Relaxed structures: F-43m InSb(110) on Pbam Bi2Al4O9(010)

3 cells of InSb(110) on 2 of Bi2Al4O9(010), with [1-1-2] along [100]; the film is strained by +0.4% and −3.7% in the plane and +1.5% along its normal. The learned potential PET-MAD placed the film on the substrate, for up to three pairs of terminations. DFT then relaxed up to 6 Å on each side of the interface, with the rest of the substrate held and the rest of the film rigid, and the same atoms of each slab alone.

The strained slab of F-43m InSb(110) alone (30 In and 30 Sb atoms), relaxed in r2SCAN+rVV10:
60
Lattice="0 7.6954 0 -11.3532 0 0 0 0 35.84" pbc="T T F"
Sb -10.214 1.187 7.085
Sb -6.43 3.752 7.085
Sb -2.645 6.317 7.085
In -1.537 1.047 7.914
In -9.106 3.612 7.914
In -5.322 6.177 7.914
In -9.42 0.217 9.639
In -5.636 2.782 9.639
In -1.851 5.347 9.639
Sb -6.589 0.147 9.761
Sb -2.805 2.712 9.761
Sb -10.373 5.277 9.761
Sb -10.338 1.389 12.061
In -1.805 1.44 12.06
In -9.374 4.005 12.06
Sb -6.554 3.954 12.061
Sb -2.77 6.519 12.061
In -5.589 6.57 12.06
Sb -6.554 0.107 14.404
In -9.374 0.157 14.403
In -5.589 2.722 14.403
Sb -2.77 2.672 14.404
Sb -10.338 5.237 14.404
In -1.805 5.287 14.403
Sb -10.338 1.389 16.748
In -1.805 1.44 16.747
In -9.374 4.005 16.747
Sb -6.554 3.954 16.748
Sb -2.77 6.519 16.748
In -5.589 6.57 16.747
Sb -6.554 0.107 19.091
In -9.374 0.157 19.09
In -5.589 2.722 19.09
Sb -2.77 2.672 19.091
Sb -10.338 5.237 19.091
In -1.805 5.287 19.09
Sb -10.338 1.389 21.435
In -1.805 1.44 21.434
In -9.374 4.005 21.434
Sb -6.554 3.954 21.435
Sb -2.77 6.519 21.435
In -5.589 6.57 21.434
Sb -6.554 0.107 23.778
In -9.374 0.157 23.777
In -5.589 2.722 23.777
Sb -2.77 2.672 23.778
Sb -10.338 5.237 23.778
In -1.805 5.287 23.777
Sb -10.365 1.423 26.082
Sb -6.58 3.988 26.082
Sb -2.796 6.554 26.082
In -1.841 1.487 26.187
In -9.41 4.052 26.187
In -5.625 6.617 26.187
In -5.315 2.328 27.921
In -1.53 4.893 27.921
In -9.099 7.458 27.921
Sb -2.646 2.476 28.741
Sb -10.215 5.041 28.741
Sb -6.431 7.606 28.741
